Relaxed point defects in W2SSe3 (P63/mmc)

Each is one defect in a periodic cell, named by the atoms that it adds and removes. Nearby atoms may have rearranged, and its site needn't be the most stable one. Unless it was free, the lattice is the bulk crystal's, which may come from another functional.

One W vacancy (S28Se84W55, charge -4, atomic moments summing to 1.6 μB), loosely relaxed in r2SCAN+rVV10:
167
Lattice="-6.532 0 13.026 -9.798 -5.6569 -13.026 -3.266 -16.9706 0" pbc="T T T"
Se -11.428 -15.982 -11.46
Se -11.453 -10.36 -11.443
Se -9.835 -7.534 -11.441
S -13.009 -18.89 -11.273
W -13.131 -20.79 -9.764
W -11.419 -17.838 -9.765
W -13.058 -15.06 -9.77
W -9.816 -15.007 -9.768
W -11.412 -12.255 -9.77
W -9.831 -9.42 -9.77
W -11.514 -6.623 -9.769
W -8.18 -6.634 -9.77
S -13.012 -18.888 -8.26
S -9.805 -13.163 -8.224
Se -14.75 -21.709 -8.079
Se -9.818 -18.819 -8.113
Se -11.43 -15.977 -8.077
Se -13.074 -13.183 -8.099
Se -11.453 -10.36 -8.097
Se -8.173 -10.338 -8.102
Se -9.834 -7.535 -8.097
Se -8.213 -4.719 -8.113
Se -13.063 -20.745 -4.942
Se -14.697 -17.918 -4.93
Se -11.429 -17.918 -4.944
Se -8.17 -17.916 -4.946
Se -9.797 -15.091 -4.932
Se -14.696 -12.256 -4.928
Se -11.432 -12.256 -4.928
Se -8.163 -12.256 -4.929
Se -13.064 -9.425 -4.927
Se -6.532 -9.426 -4.933
Se -11.428 -6.594 -4.93
Se -8.169 -6.592 -4.944
Se -4.9 -6.593 -4.944
S -16.328 -20.741 -4.794
S -13.066 -15.09 -4.799
S -6.528 -15.088 -4.799
S -9.798 -9.425 -4.8
S -6.535 -3.771 -4.809
W -13.064 -18.859 -3.256
W -9.798 -18.89 -3.265
W -14.667 -16.016 -3.253
W -11.461 -16.016 -3.26
W -8.132 -16.014 -3.26
W -13.064 -13.238 -3.256
W -9.798 -13.202 -3.257
W -6.531 -13.236 -3.256
W -14.728 -10.351 -3.256
W -11.4 -10.351 -3.256
W -8.196 -10.351 -3.258
W -4.869 -10.353 -3.257
W -9.798 -7.572 -3.257
W -13.063 -7.536 -3.253
W -6.535 -7.537 -3.261
W -11.457 -4.693 -3.252
W -8.139 -4.693 -3.263
W -4.931 -4.693 -3.265
W -3.268 -1.884 -3.261
W -16.328 -18.891 -3.248
S -16.326 -20.743 -1.704
S -13.062 -15.09 -1.714
S -6.532 -15.087 -1.713
S -9.798 -9.425 -1.714
S -3.267 -9.427 -1.714
S -6.534 -3.77 -1.719
Se -14.698 -17.918 -1.569
Se -11.429 -17.918 -1.584
Se -8.168 -17.916 -1.586
Se -16.33 -15.09 -1.581
Se -9.798 -15.092 -1.587
Se -14.696 -12.256 -1.585
Se -11.432 -12.256 -1.585
Se -8.163 -12.256 -1.585
Se -4.897 -12.258 -1.58
Se -13.064 -9.426 -1.582
Se -6.532 -9.427 -1.587
Se -14.697 -6.594 -1.567
Se -11.427 -6.593 -1.571
Se -8.167 -6.594 -1.583
Se -4.9 -6.595 -1.589
Se -9.799 -3.775 -1.572
Se -3.269 -3.773 -1.589
Se -1.631 -0.943 -1.582
Se -17.99 -21.684 1.624
Se -9.834 -18.861 1.585
Se -16.347 -18.845 1.634
Se -4.946 -16.052 1.568
Se -14.717 -16.001 1.587
Se -11.462 -16.026 1.586
Se -8.203 -16.035 1.59
Se -13.073 -13.17 1.588
Se -6.521 -13.209 1.59
Se -11.435 -10.351 1.588
Se -8.154 -10.38 1.589
Se -4.885 -10.387 1.589
Se -14.706 -10.339 1.587
Se -9.788 -7.547 1.573
Se -3.275 -7.527 1.586
Se -11.443 -4.713 1.592
Se -8.174 -4.726 1.576
Se -4.918 -4.716 1.582
S -13.103 -18.858 1.718
S -16.337 -13.163 1.711
S -9.806 -13.195 1.714
S -6.53 -7.552 1.711
S -13.078 -7.505 1.722
S -3.306 -1.894 1.71
W -11.429 -6.619 3.245
W -9.795 -3.752 3.244
W -14.671 -17.89 3.258
W -11.492 -17.937 3.254
W -8.17 -17.945 3.256
W -6.568 -15.107 3.256
W -13.084 -15.05 3.256
W -9.829 -15.046 3.256
W -11.402 -12.258 3.256
W -8.192 -12.285 3.256
W -4.849 -12.291 3.258
W -14.738 -12.241 3.256
W -13.066 -9.366 3.254
W -9.777 -9.426 3.255
W -6.517 -9.402 3.256
W -8.131 -6.629 3.252
W -4.939 -6.616 3.256
W -6.546 -3.788 3.256
W -3.293 -3.74 3.256
S -13.101 -18.866 4.788
S -9.806 -13.195 4.798
S -6.532 -7.551 4.798
S -13.071 -7.503 4.784
Se -11.493 -4.686 4.84
S -3.307 -1.895 4.803
Se -14.715 -16 4.928
Se -11.462 -16.027 4.924
Se -8.203 -16.035 4.922
Se -13.073 -13.17 4.924
Se -6.522 -13.208 4.922
Se -11.435 -10.351 4.922
Se -8.155 -10.379 4.922
Se -4.886 -10.386 4.923
Se -9.793 -7.542 4.93
Se -8.182 -4.725 4.927
Se -4.919 -4.716 4.93
Se -6.569 -1.891 4.926
Se -11.428 -17.912 8.097
Se -9.794 -15.087 8.101
Se -11.429 -12.257 8.099
Se -8.16 -12.259 8.101
Se -6.532 -9.434 8.1
Se -8.169 -6.598 8.092
Se -9.803 -3.773 8.082
Se -4.899 -0.938 8.098
S -9.798 -9.429 8.226
S -6.532 -3.768 8.226
W -11.456 -16.008 9.774
W -8.133 -16.008 9.778
W -9.795 -13.2 9.774
W -8.198 -10.356 9.773
W -9.803 -7.577 9.765
W -6.534 -7.543 9.769
W -8.137 -4.693 9.765
W -6.527 -1.917 9.772
S -6.533 -3.771 11.312
Se -8.169 -6.598 11.438
Se -9.792 -15.089 11.459
Se -8.158 -12.259 11.459
